Relaxed surfaces of LiHf2N3 (Immm)

Miller indices refer to the conventional cell with roughly a = 3.1 Å, b = 9.5 Å, c = 4.4 Å. A slab's termination, or an adsorbate's site, needn't be the most stable one. Unless it was free, the lattice is the bulk crystal's, which may come from another functional.

A (001) slab (10 Hf, 5 Li and 15 N atoms), relaxed in r2SCAN:
30
Lattice="3.2058 0 0 0 9.7768 0 0 0 23.6627" pbc="T T F"
Li 0 0 7.468
N 1.603 4.888 7.463
N 1.603 1.903 7.559
Hf 0 3.284 7.609
Hf 0 6.493 7.609
N 1.603 7.873 7.559
Hf 1.603 1.557 9.643
Hf 1.603 8.219 9.643
N 0 0 9.676
N 0 3.08 9.658
Li 1.603 4.888 9.675
N 0 6.697 9.658
Li 0 0 11.831
N 1.603 1.865 11.831
Hf 0 3.313 11.831
N 1.603 4.888 11.831
Hf 0 6.464 11.831
N 1.603 7.912 11.831
N 0 0 13.987
Hf 1.603 1.557 14.019
N 0 3.08 14.005
Li 1.603 4.888 13.988
N 0 6.697 14.005
Hf 1.603 8.219 14.019
N 1.603 1.903 16.103
Hf 0 3.284 16.054
Hf 0 6.493 16.054
N 1.603 7.873 16.103
Li 0 0 16.195
N 1.603 4.888 16.199

A (130) slab (10 Hf, 5 Li and 15 N atoms), relaxed in r2SCAN:
30
Lattice="4.3314 0 0 -2.1657 6.8571 0 0 0 24.4466" pbc="T T F"
N 0 2.016 7.437
Hf 2.166 2.298 7.733
Li 0 4.394 7.713
Hf 2.166 6.746 7.68
N 2.166 0.057 7.8
N 2.166 4.443 7.787
N 2.166 6.709 9.745
Li 0 2.216 9.898
N 2.166 2.25 9.878
Hf 2.166 4.488 9.89
Hf 0 6.855 9.96
N 0 4.715 10.125
N 2.166 4.417 12.097
Li 0 0 12.223
N 2.166 0 12.223
Hf 2.166 2.247 12.19
N 0 2.44 12.35
Hf 0 4.61 12.257
N 2.166 2.142 14.322
Hf 2.166 0.002 14.487
Li 2.166 4.641 14.548
Hf 0 2.369 14.556
N 0 4.608 14.568
N 0 0.148 14.701
N 0 6.801 16.647
N 0 2.415 16.66
Li 2.166 2.463 16.734
Hf 0 4.559 16.713
Hf 0 0.111 16.767
N 2.166 4.841 17.009

A (011) slab (16 Hf, 8 Li and 24 N atoms), relaxed in r2SCAN:
48
Lattice="5.5817 0 0 -1.8412 6.1416 0 0 0 30.8405" pbc="T T F"
Li 3.162 5.966 7.68
N 3.438 0.974 8.338
N 2.48 4.148 8.334
Hf 1.891 2.247 8.914
Hf 0.899 5.281 9.023
N 0.762 0.234 9.372
N -0.084 3.318 9.543
Hf 4.643 1.409 10.056
Hf 3.707 4.44 10.08
N 2.804 2.511 10.706
N 1.869 5.584 10.765
Li 1.657 0.516 11.508
Li 0.741 3.551 11.499
N -0.387 1.555 12.198
N -1.319 4.627 12.197
Hf 3.449 2.706 12.805
Hf 2.523 5.778 12.791
N 2.521 0.761 13.444
N 1.607 3.823 13.452
Hf 0.684 1.877 14.079
Hf -0.237 4.95 14.083
N 4.518 3.027 14.664
N 3.603 6.101 14.677
Li 3.364 1.007 15.42
Li 2.438 4.079 15.42
N 1.284 2.059 16.177
N 0.358 5.127 16.164
Hf 0.457 0.136 16.758
Hf -0.464 3.209 16.762
N 4.195 1.263 17.388
N 3.281 4.325 17.397
Hf 2.353 2.38 18.036
Hf 1.437 5.45 18.049
N 1.539 0.459 18.643
N 0.606 3.531 18.642
Li 5.061 1.535 19.342
Li 4.144 4.57 19.332
N 2.998 2.575 20.135
N 2.091 5.644 20.075
Hf 2.094 0.646 20.761
Hf 1.158 3.677 20.784
N 0.304 1.768 21.298
N -0.542 4.852 21.468
Hf 3.062 5.946 21.818
Hf 3.91 2.839 21.926
N 3.322 0.938 22.506
N 2.363 4.112 22.502
Li 0.799 5.262 23.16
